Relaxed structures from a DFT study of ring-C5 adsorbed on Mo(110)

They can include metastable forms and reference structures, such as a clean host or a free molecule. Learned potentials proposed many of the starting structures, and made any amorphous part.

A slab (C5Mo64), relaxed in rev-vdW-DF2 with the first 32 atoms held:
69
Lattice="10.9074 0 0 -3.6358 10.2836 0 0 0 22.5" pbc="T T F"
Mo 0 0 6
Mo 2.727 0 6
Mo 5.454 0 6
Mo 8.181 0 6
Mo -0.909 2.571 6
Mo 1.818 2.571 6
Mo 4.545 2.571 6
Mo 7.272 2.571 6
Mo -1.818 5.142 6
Mo 0.909 5.142 6
Mo 3.636 5.142 6
Mo 6.363 5.142 6
Mo -2.727 7.713 6
Mo 0 7.713 6
Mo 2.727 7.713 6
Mo 5.454 7.713 6
Mo 0.909 1.285 8.226
Mo 3.636 1.285 8.226
Mo 6.363 1.285 8.226
Mo 9.089 1.285 8.226
Mo 0 3.856 8.226
Mo 2.727 3.856 8.226
Mo 5.454 3.856 8.226
Mo 8.181 3.856 8.226
Mo -0.909 6.427 8.226
Mo 1.818 6.427 8.226
Mo 4.545 6.427 8.226
Mo 7.272 6.427 8.226
Mo -1.818 8.998 8.226
Mo 0.909 8.998 8.226
Mo 3.636 8.998 8.226
Mo 6.363 8.998 8.226
Mo -0.865 2.625 10.393
Mo 4.508 10.224 10.393
Mo 2.728 0.003 10.458
Mo 5.447 0 10.474
Mo 1.821 2.579 10.486
Mo 4.537 2.57 10.47
Mo 7.262 2.577 10.49
Mo -1.82 5.148 10.474
Mo 3.632 5.144 10.467
Mo 6.361 5.149 10.47
Mo 0.928 5.164 10.464
Mo 0.004 7.71 10.469
Mo 2.713 7.688 10.464
Mo 5.447 7.707 10.486
Mo 8.179 7.711 10.458
Mo -3.615 10.269 10.465
Mo 9.129 1.257 12.354
Mo 3.668 1.284 12.644
Mo 2.658 3.845 12.619
Mo 5.388 3.903 12.595
Mo -0.927 6.394 12.595
Mo 1.838 6.413 12.614
Mo 7.283 6.397 12.644
Mo 4.533 6.496 12.619
Mo -1.845 9.017 12.629
Mo 0.933 9.026 12.595
Mo 0.989 1.216 12.722
Mo 6.296 1.361 12.731
Mo -0.089 3.808 12.69
Mo 8.087 3.894 12.731
Mo 6.455 8.945 12.722
Mo 3.652 9.097 12.689
C 7.971 2.076 14.033
C 7.963 0.596 14.078
C 9.363 2.577 14.077
C 9.386 0.146 14.176
C 10.262 1.386 14.176

A slab (C5Mo64), relaxed in rev-vdW-DF2 with the first 32 atoms held:
69
Lattice="10.9074 0 0 -3.6358 10.2836 0 0 0 22.5" pbc="T T F"
Mo 0 0 6
Mo 2.727 0 6
Mo 5.454 0 6
Mo 8.181 0 6
Mo -0.909 2.571 6
Mo 1.818 2.571 6
Mo 4.545 2.571 6
Mo 7.272 2.571 6
Mo -1.818 5.142 6
Mo 0.909 5.142 6
Mo 3.636 5.142 6
Mo 6.363 5.142 6
Mo -2.727 7.713 6
Mo 0 7.713 6
Mo 2.727 7.713 6
Mo 5.454 7.713 6
Mo 0.909 1.285 8.226
Mo 3.636 1.285 8.226
Mo 6.363 1.285 8.226
Mo 9.089 1.285 8.226
Mo 0 3.856 8.226
Mo 2.727 3.856 8.226
Mo 5.454 3.856 8.226
Mo 8.181 3.856 8.226
Mo -0.909 6.427 8.226
Mo 1.818 6.427 8.226
Mo 4.545 6.427 8.226
Mo 7.272 6.427 8.226
Mo -1.818 8.998 8.226
Mo 0.909 8.998 8.226
Mo 3.636 8.998 8.226
Mo 6.363 8.998 8.226
Mo 4.589 2.625 10.393
Mo -0.945 10.223 10.393
Mo 8.182 0.003 10.458
Mo 10.9 0 10.474
Mo 1.809 2.577 10.491
Mo 7.275 2.579 10.486
Mo 9.991 2.57 10.47
Mo 0.907 5.149 10.47
Mo 3.634 5.148 10.474
Mo 9.086 5.144 10.467
Mo 6.381 5.164 10.464
Mo -0.007 7.706 10.486
Mo 2.725 7.711 10.457
Mo 5.457 7.71 10.469
Mo 8.166 7.688 10.464
Mo 1.839 10.269 10.465
Mo 3.675 1.258 12.354
Mo 9.121 1.285 12.643
Mo 8.113 3.844 12.619
Mo -0.066 3.903 12.595
Mo 1.829 6.397 12.644
Mo 4.527 6.394 12.595
Mo 7.291 6.414 12.614
Mo -0.921 6.495 12.619
Mo 3.609 9.017 12.628
Mo 6.387 9.025 12.595
Mo 6.442 1.216 12.721
Mo 0.842 1.36 12.732
Mo 5.366 3.809 12.689
Mo 2.634 3.894 12.732
Mo 1 8.946 12.721
Mo -1.803 9.097 12.688
C 2.518 2.077 14.034
C 2.51 0.597 14.078
C 3.912 2.577 14.077
C 3.933 0.146 14.176
C 4.809 1.384 14.176
